Relaxed structures: Ba(110) on TiN(001) (rock salt structure)

The metal film is strained to fit the substrate, and the learned potential PET-MAD placed it. DFT then relaxed the substrate's upper half and the film's two nearest planes, with the rest of the film rigid.

The strained film alone (24 Ba atoms), relaxed in r2SCAN+rVV10:
24
Lattice="8.9629 0 0 0 11.9505 0 0 0 31.0303" pbc="T T F"
Ba 0.708 2.45 14.878
Ba 5.121 2.443 14.861
Ba 3.712 6.485 14.861
Ba 8.12 6.471 14.878
Ba 2.155 10.434 14.895
Ba 6.678 10.449 14.895
Ba 3.651 0.496 18.383
Ba 8.143 0.501 18.386
Ba 2.151 4.492 18.357
Ba 6.63 4.466 18.362
Ba 0.652 8.457 18.381
Ba 5.143 8.464 18.381
Ba 0.638 2.501 21.945
Ba 5.119 2.501 21.945
Ba 3.625 6.484 21.945
Ba 8.107 6.484 21.945
Ba 2.131 10.468 21.945
Ba 6.613 10.468 21.945
Ba 3.625 0.509 25.487
Ba 8.107 0.509 25.487
Ba 2.131 4.493 25.487
Ba 6.613 4.493 25.487
Ba 0.638 8.476 25.487
Ba 5.119 8.476 25.487

The substrate's slab alone (48 N and 48 Ti atoms), relaxed in r2SCAN+rVV10:
96
Lattice="8.9629 0 0 0 11.9505 0 0 0 31.0303" pbc="T T F"
N 0 0 5.5
N 2.987 0 5.5
N 5.975 0 5.5
N 0 2.987 5.5
N 2.987 2.987 5.5
N 5.975 2.987 5.5
N 0 5.975 5.5
N 2.987 5.975 5.5
N 5.975 5.975 5.5
N 0 8.963 5.5
N 2.987 8.963 5.5
N 5.975 8.963 5.5
Ti 1.494 1.493 5.66
Ti 4.481 1.493 5.66
Ti 7.469 1.493 5.66
Ti 1.494 4.481 5.66
Ti 4.481 4.481 5.66
Ti 7.469 4.481 5.66
Ti 1.494 7.469 5.66
Ti 4.481 7.469 5.66
Ti 7.469 7.469 5.66
Ti 1.494 10.456 5.66
Ti 4.481 10.456 5.66
Ti 7.469 10.456 5.66
Ti 0 0 7.657
Ti 2.988 0 7.657
Ti 5.975 0 7.657
N 1.494 1.494 7.657
N 4.481 1.494 7.657
N 7.469 1.494 7.657
Ti 0 2.988 7.657
Ti 2.988 2.988 7.657
Ti 5.975 2.988 7.657
N 1.494 4.481 7.657
N 4.481 4.481 7.657
N 7.469 4.481 7.657
Ti 0 5.975 7.657
Ti 2.988 5.975 7.657
Ti 5.975 5.975 7.657
N 1.494 7.469 7.657
N 4.481 7.469 7.657
N 7.469 7.469 7.657
Ti 0 8.963 7.657
Ti 2.988 8.963 7.657
Ti 5.975 8.963 7.657
N 1.494 10.457 7.657
N 4.481 10.457 7.657
N 7.469 10.457 7.657
Ti 1.494 1.494 9.749
Ti 4.482 1.494 9.749
Ti 7.47 1.494 9.749
Ti 1.494 4.481 9.749
Ti 4.482 4.481 9.749
Ti 7.47 4.481 9.749
Ti 1.494 7.469 9.749
Ti 4.482 7.469 9.749
Ti 7.47 7.469 9.749
Ti 1.494 10.457 9.749
Ti 4.482 10.457 9.749
Ti 7.47 10.457 9.749
N 0 0 9.788
N 2.988 0 9.788
N 5.976 0 9.788
N 0 2.988 9.788
N 2.988 2.988 9.788
N 5.976 2.988 9.788
N 0 5.975 9.788
N 2.988 5.975 9.788
N 5.976 5.975 9.788
N 0 8.963 9.788
N 2.988 8.963 9.788
N 5.976 8.963 9.788
Ti 0.001 0 11.77
Ti 2.988 0 11.77
Ti 5.976 0 11.77
Ti 0.001 2.988 11.77
Ti 2.988 2.988 11.77
Ti 5.976 2.988 11.77
Ti 0.001 5.976 11.77
Ti 2.988 5.976 11.77
Ti 5.976 5.976 11.77
Ti 0.001 8.963 11.77
Ti 2.988 8.963 11.77
Ti 5.976 8.963 11.77
N 1.494 1.494 11.925
N 4.482 1.494 11.925
N 7.47 1.494 11.925
N 1.494 4.482 11.925
N 4.482 4.482 11.925
N 7.47 4.482 11.925
N 1.494 7.469 11.925
N 4.482 7.469 11.925
N 7.47 7.469 11.925
N 1.494 10.457 11.925
N 4.482 10.457 11.925
N 7.47 10.457 11.925

The strained film alone (24 Ba atoms), relaxed in r2SCAN+rVV10:
24
Lattice="8.9629 0 0 0 11.9505 0 0 0 31.0303" pbc="T T F"
Ba 0.232 2.389 14.277
Ba 4.713 2.389 14.277
Ba 3.219 6.372 14.277
Ba 7.701 6.372 14.277
Ba 1.726 10.355 14.277
Ba 6.207 10.355 14.277
Ba 3.201 0.399 17.737
Ba 7.682 0.399 17.737
Ba 1.707 4.383 17.737
Ba 6.188 4.383 17.737
Ba 0.213 8.366 17.737
Ba 4.695 8.366 17.737
Ba 0.216 2.393 21.299
Ba 4.697 2.393 21.299
Ba 3.203 6.377 21.299
Ba 7.685 6.377 21.299
Ba 1.71 10.36 21.299
Ba 6.191 10.36 21.299
Ba 3.203 0.401 24.841
Ba 7.685 0.401 24.841
Ba 1.71 4.385 24.841
Ba 6.191 4.385 24.841
Ba 0.216 8.368 24.841
Ba 4.697 8.368 24.841
